Relaxed structures: Fm-3m Cu(100) on R-3 CaSnF6(01-12)

14 cells of Cu(100) on 3 of CaSnF6(01-12), with [011] along [2-1-10]; the film is strained by +2.5% and +0.0% in the plane and −1.8% along its normal. The learned potential PET-MAD placed the film on the substrate, for up to three pairs of terminations. DFT then relaxed up to 6 Å on each side of the interface, with the rest of the substrate held and the rest of the film rigid, and the same atoms of each slab alone.

The interface (Ca15Cu98F90Sn15), relaxed in r2SCAN+rVV10:
218
Lattice="5.1763 0 0 0 17.6657 0 0 0 44.8" pbc="T T F"
F 3.514 5.85 6.804
F 3.514 11.739 6.804
F 3.514 17.627 6.804
F 1.763 3.859 7.921
F 1.763 9.747 7.921
F 1.763 15.636 7.921
F 1.031 0.696 7.985
F 1.031 6.584 7.985
F 1.031 12.473 7.985
Sn 2.648 5.557 8.492
Sn 2.648 11.445 8.492
Sn 2.648 17.334 8.492
Ca 0.065 2.577 8.608
Ca 0.065 8.466 8.608
Ca 0.065 14.354 8.608
F 3.439 1.381 9.148
F 4.184 4.454 9.113
F 3.439 7.269 9.148
F 4.184 10.342 9.113
F 3.439 13.158 9.148
F 4.184 16.231 9.113
F 1.885 5.275 10.302
F 1.885 11.163 10.302
F 1.885 17.052 10.302
F 0.814 2.3 10.659
F 0.814 8.189 10.659
F 0.814 14.077 10.659
F 4.377 0.304 11.842
F 3.591 3.021 11.85
F 4.377 6.192 11.842
F 3.591 8.909 11.85
F 4.377 12.081 11.842
F 3.591 14.798 11.85
Sn 0 2.008 12.435
Ca 2.588 4.952 12.435
Sn 0 7.896 12.435
Ca 2.588 10.84 12.435
Sn 0 13.785 12.435
Ca 2.588 16.729 12.435
F 1.595 0.998 13.024
F 0.801 3.715 13.03
F 1.595 6.887 13.024
F 0.801 9.603 13.03
F 1.595 12.776 13.024
F 0.801 15.492 13.03
F 4.382 1.703 14.22
F 4.382 7.591 14.22
F 4.382 13.48 14.22
F 3.382 4.588 14.512
F 3.382 10.476 14.512
F 3.382 16.365 14.512
F 1.787 2.576 15.702
F 0.993 5.292 15.708
F 1.787 8.464 15.702
F 0.993 11.18 15.708
F 1.787 14.353 15.702
F 0.993 17.069 15.708
Ca 0 1.338 16.297
Sn 2.588 4.283 16.297
Ca 0 7.227 16.297
Sn 2.588 10.171 16.297
Ca 0 13.116 16.297
Sn 2.588 16.06 16.297
F 3.389 0.101 16.893
F 4.183 3.273 16.887
F 3.389 5.99 16.893
F 4.183 9.162 16.887
F 3.389 11.878 16.893
F 4.183 15.051 16.887
F 1.794 3.978 18.082
F 1.794 9.866 18.082
F 1.794 15.755 18.082
F 0.794 0.974 18.375
F 0.794 6.863 18.375
F 0.794 12.751 18.375
F 3.581 1.678 19.57
F 4.375 4.851 19.564
F 3.581 7.567 19.57
F 4.375 10.739 19.564
F 3.581 13.455 19.57
F 4.375 16.628 19.564
Sn 0 0.669 20.16
Ca 2.588 3.614 20.16
Sn 0 6.558 20.16
Ca 2.588 9.502 20.16
Sn 0 12.446 20.16
Ca 2.588 15.391 20.16
F 0.809 2.366 20.746
F 1.609 5.553 20.693
F 0.804 8.263 20.736
F 1.606 11.445 20.709
F 1.605 17.326 20.704
F 0.807 14.143 20.752
F 4.458 0.339 21.975
F 4.462 6.238 21.979
F 4.449 12.12 21.975
F 3.428 3.202 22.19
F 3.417 9.111 22.203
F 3.376 14.927 22.212
F 1.801 1.2 23.334
F 1.784 7.066 23.266
F 1.063 4.015 23.361
F 1.034 9.882 23.356
F 1.052 15.774 23.412
F 1.761 12.957 23.478
Sn 2.603 2.908 23.948
Sn 2.564 8.759 23.937
Sn 2.598 14.677 23.999
Ca 0.057 -0.001 24.077
Ca 0.06 5.88 24.095
Ca 5.162 11.717 24.083
F 4.177 1.892 24.571
F 3.45 4.593 24.58
F 4.134 7.748 24.574
F 3.398 10.428 24.627
F 4.178 13.648 24.602
F 3.475 16.366 24.574
F 1.627 2.581 25.609
F 1.548 8.361 25.559
F 1.703 14.485 25.731
Cu 1.805 8.102 27.642
Cu 1.792 13.125 27.645
Cu 1.789 15.729 27.649
Cu 1.788 0.531 27.671
Cu 4.393 0.54 27.678
Cu 1.806 3.092 27.661
Cu 4.391 3.077 27.69
Cu 1.787 5.594 27.664
Cu 4.396 5.591 27.669
Cu 4.386 8.108 27.669
Cu 1.786 10.659 27.657
Cu 4.392 10.653 27.651
Cu 4.389 13.152 27.664
Cu 4.388 15.712 27.679
Cu 3.09 9.381 29.343
Cu 3.087 14.426 29.341
Cu 0.511 1.812 29.367
Cu 3.09 1.81 29.359
Cu 0.512 4.332 29.367
Cu 3.088 4.334 29.363
Cu 0.511 6.863 29.36
Cu 3.088 6.86 29.355
Cu 0.507 9.378 29.351
Cu 0.506 11.905 29.358
Cu 3.088 11.905 29.356
Cu 0.507 14.426 29.352
Cu 0.51 16.948 29.369
Cu 3.084 16.949 29.366
Cu 1.8 0.548 31.119
Cu 4.387 0.546 31.11
Cu 1.801 3.072 31.119
Cu 4.387 3.073 31.119
Cu 1.8 5.598 31.118
Cu 4.388 5.598 31.106
Cu 1.801 8.122 31.113
Cu 4.387 8.121 31.114
Cu 1.799 10.642 31.112
Cu 4.387 10.643 31.105
Cu 1.799 13.166 31.112
Cu 4.386 13.166 31.111
Cu 1.8 15.685 31.115
Cu 4.386 15.687 31.113
Cu 0.505 1.81 32.861
Cu 3.093 1.81 32.861
Cu 0.505 4.333 32.861
Cu 3.093 4.333 32.861
Cu 0.505 6.857 32.861
Cu 3.093 6.857 32.861
Cu 0.505 9.381 32.861
Cu 3.093 9.381 32.861
Cu 0.505 11.905 32.861
Cu 3.093 11.905 32.861
Cu 0.505 14.428 32.861
Cu 3.093 14.428 32.861
Cu 0.505 16.952 32.861
Cu 3.093 16.952 32.861
Cu 1.799 0.549 34.581
Cu 4.387 0.549 34.581
Cu 1.799 3.072 34.581
Cu 4.387 3.072 34.581
Cu 1.799 5.596 34.581
Cu 4.387 5.596 34.581
Cu 1.799 8.12 34.581
Cu 4.387 8.12 34.581
Cu 1.799 10.643 34.581
Cu 4.387 10.643 34.581
Cu 1.799 13.167 34.581
Cu 4.387 13.167 34.581
Cu 1.799 15.691 34.581
Cu 4.387 15.691 34.581
Cu 0.504 1.809 36.331
Cu 3.092 1.809 36.331
Cu 0.504 4.332 36.331
Cu 3.092 4.332 36.331
Cu 0.504 6.856 36.331
Cu 3.092 6.856 36.331
Cu 0.504 9.38 36.331
Cu 3.092 9.38 36.331
Cu 0.504 11.903 36.331
Cu 3.092 11.903 36.331
Cu 0.504 14.427 36.331
Cu 3.092 14.427 36.331
Cu 0.504 16.951 36.331
Cu 3.092 16.951 36.331
Cu 1.799 0.547 38.017
Cu 4.387 0.547 38.017
Cu 1.799 3.071 38.017
Cu 4.387 3.071 38.017
Cu 1.799 5.594 38.017
Cu 4.387 5.594 38.017
Cu 1.799 8.118 38.017
Cu 4.387 8.118 38.017
Cu 1.799 10.641 38.017
Cu 4.387 10.641 38.017
Cu 1.799 13.165 38.017
Cu 4.387 13.165 38.017
Cu 1.799 15.689 38.017
Cu 4.387 15.689 38.017

The strained slab of Fm-3m Cu(100) alone (Cu98), relaxed in r2SCAN+rVV10:
98
Lattice="5.1763 0 0 0 17.6657 0 0 0 24" pbc="T T F"
Cu 1.809 0.55 6.81
Cu 4.398 0.55 6.81
Cu 1.809 3.073 6.81
Cu 4.397 3.073 6.81
Cu 1.809 5.597 6.81
Cu 4.397 5.597 6.81
Cu 1.809 8.121 6.81
Cu 4.397 8.121 6.81
Cu 1.809 10.644 6.81
Cu 4.397 10.644 6.81
Cu 1.809 13.168 6.81
Cu 4.398 13.168 6.81
Cu 1.808 15.691 6.81
Cu 4.397 15.692 6.81
Cu 0.515 1.812 8.499
Cu 3.103 1.811 8.499
Cu 0.515 4.335 8.499
Cu 3.103 4.335 8.499
Cu 0.515 6.859 8.499
Cu 3.103 6.859 8.499
Cu 0.515 9.383 8.499
Cu 3.103 9.382 8.499
Cu 0.515 11.906 8.499
Cu 3.103 11.906 8.499
Cu 0.515 14.43 8.499
Cu 3.103 14.43 8.499
Cu 0.515 16.953 8.499
Cu 3.103 16.953 8.499
Cu 1.809 0.55 10.254
Cu 4.397 0.55 10.253
Cu 1.809 3.073 10.254
Cu 4.397 3.073 10.253
Cu 1.809 5.597 10.254
Cu 4.397 5.597 10.253
Cu 1.809 8.121 10.253
Cu 4.397 8.121 10.254
Cu 1.809 10.644 10.254
Cu 4.397 10.645 10.253
Cu 1.809 13.168 10.253
Cu 4.397 13.168 10.253
Cu 1.809 15.692 10.254
Cu 4.397 15.692 10.253
Cu 0.515 1.812 12.001
Cu 3.103 1.812 12.001
Cu 0.515 4.335 12.001
Cu 3.103 4.335 12.001
Cu 0.515 6.859 12.001
Cu 3.103 6.859 12.001
Cu 0.515 9.383 12.001
Cu 3.103 9.383 12.001
Cu 0.515 11.906 12.001
Cu 3.103 11.906 12.001
Cu 0.515 14.43 12.001
Cu 3.103 14.43 12.001
Cu 0.515 16.954 12.001
Cu 3.103 16.954 12.001
Cu 1.809 0.55 13.721
Cu 4.397 0.55 13.721
Cu 1.809 3.074 13.721
Cu 4.397 3.074 13.721
Cu 1.809 5.598 13.721
Cu 4.397 5.598 13.721
Cu 1.809 8.121 13.721
Cu 4.397 8.121 13.721
Cu 1.809 10.645 13.721
Cu 4.397 10.645 13.721
Cu 1.809 13.169 13.721
Cu 4.397 13.169 13.721
Cu 1.809 15.692 13.721
Cu 4.397 15.692 13.721
Cu 0.514 1.81 15.471
Cu 3.102 1.81 15.471
Cu 0.514 4.334 15.471
Cu 3.102 4.334 15.471
Cu 0.514 6.858 15.471
Cu 3.102 6.858 15.471
Cu 0.514 9.381 15.471
Cu 3.102 9.381 15.471
Cu 0.514 11.905 15.471
Cu 3.102 11.905 15.471
Cu 0.514 14.429 15.471
Cu 3.102 14.429 15.471
Cu 0.514 16.952 15.471
Cu 3.102 16.952 15.471
Cu 1.809 0.548 17.157
Cu 4.397 0.548 17.157
Cu 1.809 3.072 17.157
Cu 4.397 3.072 17.157
Cu 1.809 5.596 17.157
Cu 4.397 5.596 17.157
Cu 1.809 8.12 17.157
Cu 4.397 8.12 17.157
Cu 1.809 10.643 17.157
Cu 4.397 10.643 17.157
Cu 1.809 13.167 17.157
Cu 4.397 13.167 17.157
Cu 1.809 15.69 17.157
Cu 4.397 15.69 17.157
